Relaxed point defects in TiSi2 (Fddd)

Each is one defect in a periodic cell, named by the atoms that it adds and removes. Nearby atoms may have rearranged, and its site needn't be the most stable one. Unless it was free, the lattice is the bulk crystal's, which may come from another functional.

Ni in place of one Si atom (NiSi31Ti16), relaxed in r2SCAN:
48
Lattice="-4.7774 8.2286 0 -4.7774 -8.2286 0 4.7774 0 8.5234" pbc="T T T"
Si -1.675 2.455 1.034
Ti -4.175 -7.205 1.067
Ni -4.175 -4.363 1.068
Ti -6.573 -3.084 1.072
Ti -1.778 -3.084 1.063
Si -4.175 -1.895 1.067
Si -6.552 -0.317 1.073
Si -1.797 -0.318 1.062
Ti -4.175 1.036 1.067
Si -6.674 2.454 1.1
Si -4.175 3.798 1.067
Si -4.175 6.493 1.068
Si -2.994 -6.478 3.206
Si -3.043 -3.823 3.16
Si -5.354 -2.39 3.199
Si -0.606 -2.38 3.197
Ti -2.984 -1.017 3.19
Si -5.366 0.326 3.194
Si -0.596 0.316 3.192
Si -2.96 1.753 3.171
Ti -5.372 3.084 3.194
Ti -0.595 3.086 3.236
Si -2.978 4.419 3.198
Ti -2.984 7.196 3.197
Ti -1.786 -7.197 5.329
Si -1.786 -4.395 5.329
Ti -4.174 -3.081 5.341
Ti 0.601 -3.081 5.318
Si -1.787 -1.739 5.329
Si -4.178 -0.317 5.326
Si 0.605 -0.317 5.332
Ti -1.786 1.044 5.329
Si -4.178 2.375 5.308
Si 0.606 2.375 5.35
Si -1.786 3.827 5.329
Si -1.786 6.493 5.329
Ti -2.978 3.086 7.422
Si -0.578 -6.478 7.452
Si -0.529 -3.823 7.498
Si -2.967 -2.38 7.462
Si 1.782 -2.39 7.459
Ti -0.589 -1.017 7.468
Si -2.977 0.316 7.466
Si 1.793 0.325 7.464
Si -0.612 1.753 7.487
Ti 1.799 3.083 7.464
Si -0.595 4.419 7.46
Ti -0.588 7.196 7.461
